Relaxed structures: Im-3m Fe(100) on Pm-3m BaZrO3(100)

2 cells of Fe(100) on 1 of BaZrO3(100), with [011] along [010]; the film is strained by +3.9% and +3.9% in the plane and −4.3% along its normal. The learned potential PET-MAD placed the film on the substrate, for up to three pairs of terminations. DFT then relaxed up to 6 Å on each side of the interface, with the rest of the substrate held and the rest of the film rigid, and the same atoms of each slab alone.

The interface (Ba5Fe18O15Zr5), relaxed in r2SCAN+rVV10:
43
Lattice="4.1947 0 0 0 4.1947 0 0 0 44.8" pbc="T T F"
O 2.089 2.092 6.549
Ba 0.007 0.002 6.699
Zr 2.098 2.097 8.59
O 4.193 2.091 8.616
O 2.095 4.192 8.616
O 2.097 2.096 10.741
Ba 0 4.194 10.764
O 2.097 0 12.83
O 0 2.097 12.83
Zr 2.097 2.097 12.83
Ba 0 0 14.928
O 2.097 2.097 14.928
O 2.097 0 17.025
O 0 2.097 17.025
Zr 2.097 2.097 17.025
Ba 0 0 19.122
O 2.097 2.097 19.122
O 2.098 0 21.223
O 0 2.097 21.223
Zr 2.098 2.097 21.222
O 2.098 2.097 23.317
Ba 0.001 4.194 23.334
O 0.001 2.097 25.374
Zr 2.098 2.096 25.407
O 2.098 4.194 25.374
Fe 0.001 2.099 27.351
Fe 2.099 4.193 27.351
Fe 2.099 2.097 28.59
Fe 0.001 0 28.674
Fe 2.099 0 30.003
Fe 0.001 2.097 30.003
Fe 0.001 0 31.366
Fe 2.099 2.097 31.353
Fe 2.099 0 32.717
Fe 0.001 2.097 32.717
Fe 0.001 0 34.083
Fe 2.099 2.097 34.083
Fe 2.099 0 35.449
Fe 0.001 2.097 35.449
Fe 0.001 0 36.816
Fe 2.099 2.097 36.816
Fe 2.099 0 38.182
Fe 0.001 2.097 38.182

The strained slab of Im-3m Fe(100) alone (Fe18), relaxed in r2SCAN+rVV10:
18
Lattice="4.1947 0 0 0 4.1947 0 0 0 24" pbc="T T F"
Fe 2.097 0.003 6.62
Fe 0 2.1 6.62
Fe 4.194 0.002 7.875
Fe 2.097 2.1 7.875
Fe 2.097 0.002 9.274
Fe 4.194 2.1 9.274
Fe 4.194 0.002 10.633
Fe 2.097 2.1 10.633
Fe 2.097 0.002 12
Fe 4.194 2.1 12
Fe 4.194 0.002 13.366
Fe 2.097 2.1 13.366
Fe 2.097 0.002 14.733
Fe 4.194 2.1 14.733
Fe 4.194 0.002 16.099
Fe 2.097 2.1 16.099
Fe 2.097 0.002 17.465
Fe 4.194 2.1 17.465
